Relaxed structures from a DFT study of Cl at the Σ7 (0001) twist grain boundary in hcp Ru

They can include metastable forms and reference structures, such as a clean host or a free molecule. Learned potentials proposed many of the starting structures, and made any amorphous part.

A periodic cell (ClRu251), relaxed in r2SCAN with the first 42 atoms held:
252
Lattice="12.3917 0 0 -6.1959 10.7316 0 0 0 25.8435" pbc="T T T"
Ru 8.261 0 1.094
Ru 2.065 3.577 1.094
Ru -4.131 7.154 1.094
Ru 5.596 0.525 1.155
Ru 2.943 1.006 1.155
Ru 0.365 1.547 1.186
Ru 10.049 2.046 1.155
Ru 7.354 2.487 1.186
Ru 4.674 3.119 1.186
Ru -0.6 4.102 1.155
Ru 9.139 4.584 1.155
Ru 6.561 5.124 1.186
Ru 3.853 5.623 1.155
Ru 1.158 6.065 1.186
Ru -1.523 6.697 1.186
Ru 5.596 7.679 1.155
Ru 2.943 8.161 1.155
Ru 0.365 8.702 1.186
Ru -2.343 9.2 1.155
Ru -5.039 9.642 1.186
Ru 4.674 10.274 1.186
Ru 4.131 0 24.749
Ru 6.796 0.525 24.688
Ru 9.449 1.006 24.688
Ru -0.365 1.547 24.658
Ru 2.343 2.046 24.688
Ru 5.038 2.487 24.658
Ru 7.718 3.119 24.658
Ru -2.065 3.577 24.749
Ru 0.6 4.102 24.688
Ru 3.253 4.584 24.688
Ru 5.831 5.124 24.658
Ru 8.539 5.623 24.688
Ru -1.158 6.065 24.658
Ru 1.522 6.697 24.658
Ru 4.131 7.154 24.749
Ru 6.796 7.679 24.688
Ru -2.943 8.161 24.688
Ru -0.365 8.702 24.658
Ru 2.343 9.2 24.688
Ru 5.038 9.642 24.658
Ru -4.674 10.274 24.658
Ru 4.127 0.001 3.297
Ru 1.482 0.497 3.253
Ru 11.219 1.042 3.252
Ru 8.561 1.528 3.252
Ru 5.879 2.045 3.253
Ru 3.233 2.552 3.254
Ru 0.588 3.077 3.253
Ru 10.324 3.578 3.306
Ru 7.679 4.072 3.251
Ru 5.022 4.617 3.253
Ru 2.365 5.105 3.254
Ru -0.318 5.622 3.25
Ru -2.963 6.13 3.252
Ru 6.784 6.655 3.252
Ru 4.128 7.156 3.294
Ru 1.482 7.65 3.253
Ru -1.174 8.194 3.253
Ru -3.831 8.683 3.254
Ru 5.879 9.199 3.253
Ru 3.233 9.707 3.253
Ru 0.588 10.232 3.254
Ru 8.256 0.001 5.359
Ru 5.599 0.511 5.377
Ru 2.948 1.025 5.378
Ru 0.298 1.535 5.4
Ru 10.027 2.046 5.375
Ru 7.366 2.551 5.395
Ru 4.712 3.073 5.385
Ru 2.061 3.578 5.36
Ru -0.593 4.089 5.376
Ru 9.142 4.603 5.372
Ru 6.491 5.114 5.385
Ru 3.83 5.626 5.375
Ru 1.174 6.129 5.386
Ru -1.483 6.652 5.395
Ru 8.256 7.159 5.359
Ru 5.599 7.666 5.376
Ru 2.949 8.178 5.375
Ru 0.296 8.689 5.387
Ru -2.366 9.202 5.376
Ru -5.023 9.707 5.388
Ru 4.713 10.228 5.385
Ru 1.47 0.509 7.53
Ru 11.205 1.033 7.523
Ru 8.551 1.532 7.525
Ru 5.884 2.047 7.526
Ru 3.234 2.557 7.537
Ru 0.581 3.074 7.535
Ru 7.663 4.086 7.515
Ru 5.006 4.608 7.522
Ru 2.356 5.111 7.534
Ru -0.311 5.623 7.519
Ru -2.962 6.137 7.526
Ru 6.777 6.653 7.53
Ru 1.47 7.666 7.523
Ru -1.187 8.184 7.527
Ru -3.844 8.691 7.534
Ru 5.887 9.202 7.525
Ru 3.235 9.71 7.534
Ru 0.58 10.226 7.534
Ru 4.122 0.002 7.553
Ru 10.321 3.578 7.559
Ru 4.122 7.157 7.551
Ru 8.252 0 9.611
Ru 10.022 2.053 9.642
Ru 2.057 3.582 9.618
Ru -0.599 4.074 9.649
Ru 9.138 4.611 9.604
Ru 6.486 5.123 9.642
Ru 1.172 6.119 9.64
Ru 8.252 7.162 9.617
Ru 4.694 10.235 9.645
Ru 5.588 0.506 9.659
Ru 2.95 1.025 9.661
Ru 0.298 1.546 9.672
Ru 7.366 2.532 9.65
Ru 4.696 3.084 9.66
Ru 3.82 5.632 9.661
Ru -1.493 6.648 9.659
Ru 5.591 7.669 9.662
Ru 2.947 8.178 9.661
Ru 0.299 8.697 9.659
Ru -2.379 9.207 9.658
Ru -5.034 9.697 9.66
Ru 1.512 0.46 11.733
Ru 11.229 1.044 11.723
Ru 5.811 2.034 11.73
Ru 7.598 4.049 11.696
Ru 5.041 4.673 11.729
Ru -0.295 5.663 11.712
Ru 1.486 7.6 11.718
Ru -1.173 8.244 11.732
Ru 5.801 9.223 11.728
Ru 8.458 1.468 11.762
Ru 3.225 2.576 11.763
Ru 0.635 3.028 11.777
Ru 2.314 5.108 11.764
Ru -2.954 6.223 11.762
Ru 6.779 6.644 11.754
Ru 4.127 7.158 11.83
Ru -3.864 8.679 11.765
Ru 3.241 9.728 11.761
Ru 0.598 10.225 11.759
Ru -2.078 10.728 11.826
Cl 9.883 3.846 12.25
Ru 2.082 3.579 14.029
Ru -4.128 7.153 14.031
Ru 2.086 10.726 14.031
Ru 10.898 0.467 14.116
Ru 1.171 1.087 14.111
Ru 3.871 1.525 14.072
Ru 6.579 2.028 14.108
Ru 9.155 2.516 14.128
Ru -0.547 3.04 14.114
Ru 4.695 4.032 14.107
Ru 7.369 4.649 14.149
Ru 0.371 5.594 14.125
Ru 2.954 6.145 14.075
Ru 5.607 6.615 14.074
Ru -1.502 7.596 14.118
Ru 1.171 8.225 14.106
Ru 3.873 8.683 14.071
Ru 6.575 9.179 14.104
Ru -3.236 9.715 14.077
Ru -0.587 10.199 14.073
Ru -2.335 5.147 14.175
Ru 6.8 0.496 16.179
Ru 9.45 1.006 16.198
Ru -0.298 1.528 16.192
Ru 2.385 2.044 16.182
Ru 5.037 2.532 16.181
Ru 7.694 3.071 16.196
Ru -2.044 3.567 16.244
Ru 0.608 4.074 16.197
Ru 3.253 4.598 16.18
Ru 5.896 5.104 16.181
Ru 8.567 5.634 16.215
Ru -1.144 6.125 16.215
Ru 1.503 6.653 16.181
Ru 4.145 7.15 16.217
Ru 6.798 7.654 16.181
Ru -2.945 8.177 16.183
Ru -0.299 8.685 16.179
Ru 2.382 9.195 16.181
Ru 5.042 9.686 16.179
Ru -4.695 10.228 16.177
Ru -2.051 10.727 16.218
Ru 10.927 0.498 18.32
Ru 1.191 1.021 18.319
Ru 3.847 1.525 18.307
Ru 6.507 2.038 18.319
Ru 9.159 2.546 18.316
Ru -0.577 3.062 18.319
Ru 2.081 3.571 18.294
Ru 4.729 4.077 18.317
Ru 7.381 4.598 18.325
Ru -2.349 5.105 18.32
Ru 0.32 5.614 18.325
Ru 2.967 6.127 18.305
Ru 5.615 6.64 18.306
Ru -4.122 7.156 18.297
Ru -1.467 7.66 18.325
Ru 1.189 8.177 18.318
Ru 3.846 8.68 18.305
Ru 6.508 9.194 18.318
Ru -3.232 9.707 18.306
Ru -0.582 10.217 18.308
Ru 2.074 10.722 18.292
Ru 6.794 0.506 20.466
Ru 9.446 1.018 20.469
Ru -0.293 1.529 20.457
Ru 2.37 2.042 20.466
Ru 5.026 2.546 20.458
Ru 7.681 3.068 20.459
Ru -2.059 3.573 20.485
Ru 0.6 4.083 20.468
Ru 3.251 4.597 20.466
Ru 5.901 5.108 20.456
Ru 8.564 5.622 20.47
Ru -1.168 6.125 20.461
Ru 1.488 6.647 20.456
Ru 4.138 7.151 20.482
Ru 6.793 7.661 20.467
Ru -2.945 8.175 20.469
Ru -0.293 8.685 20.457
Ru 2.37 9.197 20.466
Ru 5.026 9.7 20.455
Ru -4.709 10.223 20.457
Ru -2.058 10.728 20.482
Ru 2.07 3.575 22.549
Ru 2.068 10.728 22.55
Ru 10.909 0.492 22.592
Ru 1.174 1.037 22.591
Ru 3.83 1.525 22.589
Ru 6.513 2.041 22.591
Ru 9.158 2.549 22.591
Ru -0.588 3.074 22.591
Ru 4.713 4.07 22.591
Ru 7.369 4.615 22.593
Ru -2.366 5.102 22.59
Ru 0.318 5.619 22.592
Ru 2.963 6.127 22.59
Ru 5.607 6.651 22.59
Ru -4.128 7.153 22.55
Ru -1.483 7.648 22.592
Ru 1.174 8.192 22.591
Ru 3.83 8.679 22.59
Ru 6.513 9.196 22.591
Ru -3.234 9.704 22.59
Ru -0.589 10.228 22.59

A periodic cell (ClRu251), relaxed in r2SCAN with the first 42 atoms held:
252
Lattice="12.3917 0 0 -6.1959 10.7316 0 0 0 25.8435" pbc="T T T"
Ru 8.261 0 1.094
Ru 2.065 3.577 1.094
Ru -4.131 7.154 1.094
Ru 5.596 0.525 1.155
Ru 2.943 1.006 1.155
Ru 0.365 1.547 1.186
Ru 10.049 2.046 1.155
Ru 7.354 2.487 1.186
Ru 4.674 3.119 1.186
Ru -0.6 4.102 1.155
Ru 9.139 4.584 1.155
Ru 6.561 5.124 1.186
Ru 3.853 5.623 1.155
Ru 1.158 6.065 1.186
Ru -1.523 6.697 1.186
Ru 5.596 7.679 1.155
Ru 2.943 8.161 1.155
Ru 0.365 8.702 1.186
Ru -2.343 9.2 1.155
Ru -5.039 9.642 1.186
Ru 4.674 10.274 1.186
Ru 4.131 0 24.749
Ru 6.796 0.525 24.688
Ru 9.449 1.006 24.688
Ru -0.365 1.547 24.658
Ru 2.343 2.046 24.688
Ru 5.038 2.487 24.658
Ru 7.718 3.119 24.658
Ru -2.065 3.577 24.749
Ru 0.6 4.102 24.688
Ru 3.253 4.584 24.688
Ru 5.831 5.124 24.658
Ru 8.539 5.623 24.688
Ru -1.158 6.065 24.658
Ru 1.522 6.697 24.658
Ru 4.131 7.154 24.749
Ru 6.796 7.679 24.688
Ru -2.943 8.161 24.688
Ru -0.365 8.702 24.658
Ru 2.343 9.2 24.688
Ru 5.038 9.642 24.658
Ru -4.674 10.274 24.658
Ru 4.133 0.003 3.306
Ru 1.487 0.494 3.252
Ru 11.221 1.04 3.252
Ru 8.565 1.529 3.252
Ru 5.88 2.046 3.254
Ru 3.239 2.551 3.256
Ru 0.591 3.077 3.252
Ru -2.063 3.578 3.297
Ru 7.681 4.073 3.263
Ru 5.025 4.615 3.254
Ru 2.37 5.105 3.263
Ru -0.313 5.621 3.252
Ru -2.959 6.129 3.254
Ru 6.789 6.654 3.252
Ru 4.131 7.155 3.295
Ru 1.487 7.649 3.253
Ru -1.17 8.195 3.253
Ru -3.827 8.682 3.254
Ru 5.882 9.199 3.253
Ru 3.238 9.705 3.253
Ru 0.592 10.23 3.253
Ru 8.266 0.001 5.359
Ru 5.612 0.51 5.379
Ru 2.953 1.025 5.38
Ru 0.305 1.532 5.392
Ru 10.033 2.048 5.377
Ru 7.377 2.547 5.391
Ru 4.72 3.07 5.409
Ru 2.067 3.577 5.362
Ru -0.587 4.088 5.377
Ru 9.151 4.6 5.379
Ru 6.499 5.114 5.391
Ru 3.839 5.625 5.379
Ru 1.181 6.124 5.391
Ru -1.475 6.649 5.386
Ru -4.127 7.154 5.36
Ru 5.606 7.665 5.381
Ru 2.957 8.176 5.377
Ru 0.304 8.688 5.388
Ru -2.358 9.2 5.379
Ru -5.015 9.703 5.387
Ru 4.72 10.227 5.387
Ru 1.477 0.505 7.521
Ru 11.213 1.032 7.527
Ru 8.567 1.528 7.53
Ru 5.891 2.05 7.502
Ru 3.255 2.548 7.503
Ru 0.586 3.067 7.53
Ru 7.671 4.083 7.53
Ru 5.024 4.596 7.495
Ru 2.377 5.106 7.543
Ru -0.299 5.624 7.522
Ru -2.945 6.135 7.532
Ru 6.792 6.653 7.532
Ru 1.48 7.662 7.524
Ru -1.172 8.179 7.522
Ru -3.827 8.683 7.535
Ru 5.901 9.203 7.527
Ru 3.248 9.705 7.538
Ru 0.601 10.219 7.532
Ru 4.136 0.004 7.556
Ru -2.058 3.582 7.553
Ru 4.135 7.159 7.551
Ru 8.267 0.003 9.615
Ru 5.624 0.459 9.646
Ru 2.946 0.992 9.646
Ru 7.412 2.54 9.643
Ru 2.034 3.583 9.607
Ru 8.258 7.149 9.617
Ru 0.317 1.536 9.664
Ru 10.009 2.055 9.666
Ru -0.566 4.076 9.666
Ru 9.173 4.615 9.656
Ru 6.545 5.146 9.661
Ru 3.822 5.672 9.671
Ru 1.167 6.122 9.659
Ru -1.478 6.662 9.667
Ru 5.609 7.666 9.661
Ru 2.973 8.17 9.666
Ru 0.319 8.707 9.667
Ru -2.359 9.194 9.66
Ru -5.009 9.709 9.661
Ru 4.714 10.244 9.662
Cl 4.616 3.221 10.307
Ru 1.517 0.455 11.733
Ru 11.235 1.094 11.732
Ru 7.734 4.046 11.716
Ru -0.355 5.611 11.739
Ru 1.527 7.614 11.733
Ru -1.148 8.244 11.74
Ru 5.837 9.207 11.731
Ru 8.538 1.541 11.766
Ru 5.902 1.989 11.761
Ru 0.595 3.057 11.771
Ru -2.072 3.588 11.831
Ru 2.324 5.122 11.762
Ru -2.936 6.161 11.77
Ru 6.821 6.666 11.764
Ru 4.13 7.194 11.841
Ru -3.836 8.699 11.765
Ru 3.26 9.742 11.766
Ru 0.608 10.211 11.773
Ru -2.065 10.722 11.811
Ru 3.148 2.527 11.884
Ru 5.088 4.811 11.887
Ru 8.255 -0.001 14.018
Ru 2.045 3.599 14.047
Ru -4.129 7.154 14.02
Ru 10.868 0.457 14.106
Ru 1.158 1.085 14.115
Ru 3.87 1.519 14.111
Ru 6.536 2.019 14.142
Ru 9.129 2.571 14.079
Ru -0.616 3.051 14.082
Ru 4.65 4.011 14.149
Ru 7.347 4.652 14.104
Ru -2.352 5.107 14.08
Ru 0.351 5.604 14.119
Ru 2.932 6.151 14.083
Ru 5.583 6.635 14.07
Ru -1.533 7.609 14.109
Ru 1.15 8.239 14.106
Ru 3.844 8.692 14.084
Ru 6.553 9.18 14.112
Ru -3.261 9.728 14.083
Ru -0.606 10.207 14.083
Ru 6.784 0.495 16.192
Ru 9.428 1.025 16.18
Ru -0.321 1.532 16.178
Ru 2.362 2.051 16.191
Ru 5.021 2.531 16.206
Ru 7.678 3.085 16.185
Ru 10.319 3.575 16.224
Ru 0.58 4.078 16.19
Ru 3.225 4.606 16.19
Ru 5.879 5.112 16.183
Ru 8.555 5.626 16.178
Ru -1.179 6.116 16.182
Ru 1.478 6.661 16.183
Ru 4.127 7.153 16.221
Ru 6.783 7.654 16.184
Ru -2.966 8.18 16.182
Ru -0.32 8.687 16.18
Ru 2.362 9.203 16.18
Ru 5.02 9.692 16.179
Ru -4.715 10.236 16.178
Ru -2.07 10.725 16.232
Ru 10.908 0.504 18.316
Ru 1.171 1.026 18.318
Ru 3.828 1.527 18.314
Ru 6.497 2.041 18.323
Ru 9.144 2.552 18.307
Ru -0.598 3.065 18.308
Ru 2.059 3.578 18.294
Ru 4.713 4.084 18.325
Ru 7.368 4.603 18.32
Ru -2.368 5.107 18.304
Ru 0.296 5.621 18.318
Ru 2.948 6.134 18.31
Ru 5.6 6.645 18.307
Ru 8.256 7.152 18.291
Ru -1.484 7.659 18.317
Ru 1.172 8.181 18.319
Ru 3.829 8.684 18.306
Ru 6.492 9.197 18.316
Ru -3.251 9.707 18.31
Ru -0.595 10.219 18.311
Ru 2.064 10.729 18.291
Ru 6.785 0.507 20.467
Ru 9.437 1.022 20.467
Ru -0.304 1.532 20.455
Ru 2.358 2.046 20.469
Ru 5.016 2.549 20.457
Ru 7.673 3.072 20.456
Ru 10.323 3.577 20.482
Ru 0.588 4.086 20.466
Ru 3.24 4.6 20.467
Ru 5.893 5.111 20.457
Ru 8.555 5.623 20.465
Ru -1.181 6.126 20.454
Ru 1.476 6.649 20.456
Ru 4.128 7.154 20.482
Ru 6.785 7.663 20.465
Ru -2.956 8.176 20.466
Ru -0.304 8.686 20.456
Ru 2.359 9.2 20.465
Ru 5.016 9.703 20.454
Ru -4.72 10.226 20.455
Ru -2.068 10.73 20.484
Ru 2.063 3.577 22.549
Ru 8.259 7.153 22.548
Ru 2.064 10.73 22.548
Ru 10.904 0.493 22.59
Ru 1.169 1.038 22.591
Ru 3.826 1.525 22.59
Ru 6.509 2.042 22.591
Ru 9.154 2.55 22.59
Ru -0.594 3.075 22.59
Ru 4.708 4.071 22.591
Ru 7.365 4.616 22.591
Ru -2.371 5.103 22.589
Ru 0.312 5.62 22.59
Ru 2.957 6.128 22.589
Ru 5.602 6.653 22.588
Ru -1.488 7.648 22.591
Ru 1.169 8.192 22.591
Ru 3.825 8.68 22.589
Ru 6.508 9.197 22.59
Ru -3.239 9.704 22.59
Ru -0.593 10.229 22.59

A periodic cell (ClRu251), relaxed in r2SCAN with the first 42 atoms held:
252
Lattice="12.3917 0 0 -6.1959 10.7316 0 0 0 25.8435" pbc="T T T"
Ru 8.261 0 1.094
Ru 2.065 3.577 1.094
Ru -4.131 7.154 1.094
Ru 5.596 0.525 1.155
Ru 2.943 1.006 1.155
Ru 0.365 1.547 1.186
Ru 10.049 2.046 1.155
Ru 7.354 2.487 1.186
Ru 4.674 3.119 1.186
Ru -0.6 4.102 1.155
Ru 9.139 4.584 1.155
Ru 6.561 5.124 1.186
Ru 3.853 5.623 1.155
Ru 1.158 6.065 1.186
Ru -1.523 6.697 1.186
Ru 5.596 7.679 1.155
Ru 2.943 8.161 1.155
Ru 0.365 8.702 1.186
Ru -2.343 9.2 1.155
Ru -5.039 9.642 1.186
Ru 4.674 10.274 1.186
Ru 4.131 0 24.749
Ru 6.796 0.525 24.688
Ru 9.449 1.006 24.688
Ru -0.365 1.547 24.658
Ru 2.343 2.046 24.688
Ru 5.038 2.487 24.658
Ru 7.718 3.119 24.658
Ru -2.065 3.577 24.749
Ru 0.6 4.102 24.688
Ru 3.253 4.584 24.688
Ru 5.831 5.124 24.658
Ru 8.539 5.623 24.688
Ru -1.158 6.065 24.658
Ru 1.522 6.697 24.658
Ru 4.131 7.154 24.749
Ru 6.796 7.679 24.688
Ru -2.943 8.161 24.688
Ru -0.365 8.702 24.658
Ru 2.343 9.2 24.688
Ru 5.038 9.642 24.658
Ru -4.674 10.274 24.658
Ru 5.025 4.617 3.25
Ru 4.13 0 3.296
Ru 1.487 0.493 3.252
Ru 11.222 1.039 3.252
Ru 8.565 1.528 3.264
Ru 5.882 2.043 3.25
Ru 3.235 2.55 3.253
Ru 0.592 3.076 3.252
Ru 10.323 3.578 3.298
Ru 7.684 4.072 3.256
Ru 2.369 5.104 3.253
Ru -0.314 5.621 3.263
Ru -2.959 6.125 3.255
Ru 6.787 6.651 3.262
Ru 4.132 7.154 3.297
Ru 1.487 7.649 3.252
Ru -1.17 8.194 3.25
Ru -3.828 8.682 3.253
Ru 5.882 9.198 3.253
Ru 3.237 9.706 3.253
Ru 0.592 10.23 3.253
Ru 5.607 0.507 5.375
Ru 2.955 1.022 5.377
Ru 0.307 1.531 5.391
Ru 10.035 2.044 5.381
Ru 7.371 2.547 5.386
Ru 4.718 3.069 5.389
Ru 2.067 3.577 5.359
Ru -0.588 4.083 5.376
Ru 9.15 4.598 5.401
Ru 6.497 5.107 5.388
Ru 3.839 5.622 5.375
Ru 1.179 6.125 5.388
Ru -1.476 6.653 5.385
Ru -4.127 7.154 5.361
Ru 5.61 7.661 5.38
Ru 2.956 8.175 5.375
Ru 0.304 8.686 5.385
Ru -2.362 9.2 5.38
Ru -5.017 9.702 5.388
Ru 4.718 10.225 5.386
Ru 2.068 10.73 5.361
Ru 1.482 0.499 7.529
Ru 11.224 1.022 7.52
Ru 8.561 1.533 7.536
Ru 5.89 2.04 7.519
Ru 3.239 2.557 7.54
Ru 0.597 3.063 7.529
Ru 10.32 3.583 7.516
Ru 7.684 4.077 7.496
Ru 5.014 4.601 7.52
Ru 2.369 5.109 7.532
Ru -0.306 5.616 7.524
Ru -2.946 6.125 7.499
Ru 6.797 6.637 7.541
Ru 1.484 7.661 7.519
Ru -1.174 8.191 7.518
Ru -3.832 8.691 7.531
Ru 5.893 9.199 7.524
Ru 3.244 9.704 7.53
Ru 0.594 10.218 7.53
Ru 4.137 0.002 7.556
Ru 4.133 7.155 7.55
Ru 10.038 2.021 9.644
Ru 2.046 3.581 9.621
Ru -0.557 4.073 9.644
Ru 1.189 6.121 9.649
Ru -1.449 6.691 9.643
Ru -4.133 7.187 9.617
Ru 2.068 10.717 9.614
Ru 5.617 0.512 9.666
Ru 2.96 1.024 9.662
Ru 0.319 1.536 9.663
Ru 7.342 2.494 9.65
Ru 4.71 3.079 9.663
Ru 6.48 5.111 9.651
Ru 3.854 5.621 9.661
Ru 5.599 7.662 9.659
Ru 2.964 8.178 9.663
Ru 0.307 8.68 9.664
Ru -2.368 9.208 9.664
Ru -5.015 9.676 9.667
Ru 4.708 10.254 9.666
Cl 9.1 4.673 10.31
Ru 1.523 0.466 11.734
Ru 11.242 1.078 11.734
Ru 8.56 1.524 11.74
Ru 5.814 2.024 11.737
Ru 5.03 4.66 11.738
Ru -0.33 5.619 11.701
Ru 1.524 7.615 11.732
Ru -1.154 8.254 11.729
Ru 5.831 9.183 11.734
Ru 4.131 0.005 11.827
Ru 3.253 2.568 11.762
Ru 0.594 3.062 11.773
Ru 2.34 5.115 11.763
Ru 6.788 6.647 11.752
Ru 4.133 7.15 11.832
Ru -3.863 8.705 11.778
Ru 3.257 9.724 11.768
Ru 0.609 10.207 11.772
Ru -1.985 3.508 11.914
Ru 7.594 3.974 11.855
Ru -2.896 6.285 11.877
Ru 2.067 3.578 14.021
Ru 2.07 10.726 14.019
Ru 10.868 0.46 14.113
Ru 1.158 1.086 14.114
Ru 3.854 1.537 14.076
Ru 6.565 2.038 14.113
Ru 9.136 2.567 14.087
Ru -0.588 3.045 14.096
Ru 4.689 4.047 14.118
Ru -2.341 5.106 14.106
Ru 0.353 5.606 14.105
Ru 2.942 6.148 14.075
Ru 5.597 6.622 14.084
Ru -4.134 7.162 14.051
Ru -1.525 7.61 14.118
Ru 1.152 8.243 14.108
Ru 3.855 8.686 14.078
Ru 6.562 9.182 14.109
Ru -3.248 9.73 14.085
Ru -0.599 10.206 14.083
Ru 7.349 4.671 14.17
Ru 4.133 0.004 16.223
Ru 6.789 0.503 16.18
Ru 9.433 1.027 16.185
Ru -0.312 1.531 16.188
Ru 2.37 2.052 16.18
Ru 5.027 2.539 16.181
Ru 7.684 3.082 16.198
Ru 10.327 3.572 16.235
Ru 0.595 4.084 16.187
Ru 3.237 4.605 16.179
Ru 5.877 5.119 16.199
Ru 8.57 5.635 16.209
Ru -1.166 6.115 16.183
Ru 1.484 6.662 16.174
Ru 4.131 7.157 16.223
Ru 6.782 7.661 16.192
Ru -2.958 8.185 16.188
Ru -0.311 8.692 16.186
Ru 2.368 9.206 16.177
Ru 5.026 9.695 16.18
Ru -4.708 10.237 16.181
Ru 8.262 0 18.29
Ru 10.913 0.506 18.322
Ru 1.179 1.028 18.318
Ru 3.834 1.533 18.306
Ru 6.496 2.044 18.319
Ru 9.149 2.553 18.313
Ru -0.588 3.068 18.31
Ru 2.067 3.578 18.29
Ru 4.715 4.082 18.321
Ru 7.372 4.606 18.327
Ru -2.358 5.109 18.316
Ru 0.304 5.622 18.32
Ru 2.952 6.133 18.305
Ru 5.602 6.649 18.314
Ru -4.132 7.16 18.297
Ru -1.477 7.661 18.319
Ru 1.178 8.183 18.317
Ru 3.834 8.687 18.306
Ru 6.497 9.202 18.321
Ru -3.241 9.713 18.31
Ru -0.59 10.225 18.307
Ru 4.132 0.001 20.483
Ru 6.788 0.51 20.466
Ru 9.44 1.022 20.467
Ru -0.301 1.533 20.455
Ru 2.363 2.048 20.467
Ru 5.019 2.551 20.457
Ru 7.675 3.072 20.457
Ru -2.064 3.578 20.485
Ru 0.593 4.087 20.467
Ru 3.243 4.602 20.466
Ru 5.893 5.112 20.458
Ru 8.559 5.625 20.468
Ru -1.175 6.128 20.456
Ru 1.48 6.651 20.455
Ru 4.129 7.156 20.483
Ru 6.787 7.666 20.468
Ru -2.952 8.178 20.467
Ru -0.301 8.689 20.456
Ru 2.362 9.201 20.465
Ru 5.019 9.704 20.457
Ru -4.716 10.228 20.456
Ru 8.261 -0.001 22.549
Ru 2.065 3.577 22.549
Ru -4.131 7.154 22.548
Ru 10.906 0.495 22.591
Ru 1.17 1.039 22.591
Ru 3.827 1.526 22.589
Ru 6.51 2.043 22.592
Ru 9.155 2.551 22.59
Ru -0.592 3.075 22.589
Ru 4.709 4.071 22.591
Ru 7.366 4.616 22.592
Ru -2.369 5.104 22.59
Ru 0.315 5.62 22.591
Ru 2.959 6.128 22.59
Ru 5.604 6.653 22.59
Ru -1.486 7.649 22.59
Ru 1.17 8.194 22.591
Ru 3.826 8.681 22.59
Ru 6.51 9.198 22.591
Ru -3.237 9.706 22.59
Ru -0.592 10.23 22.59
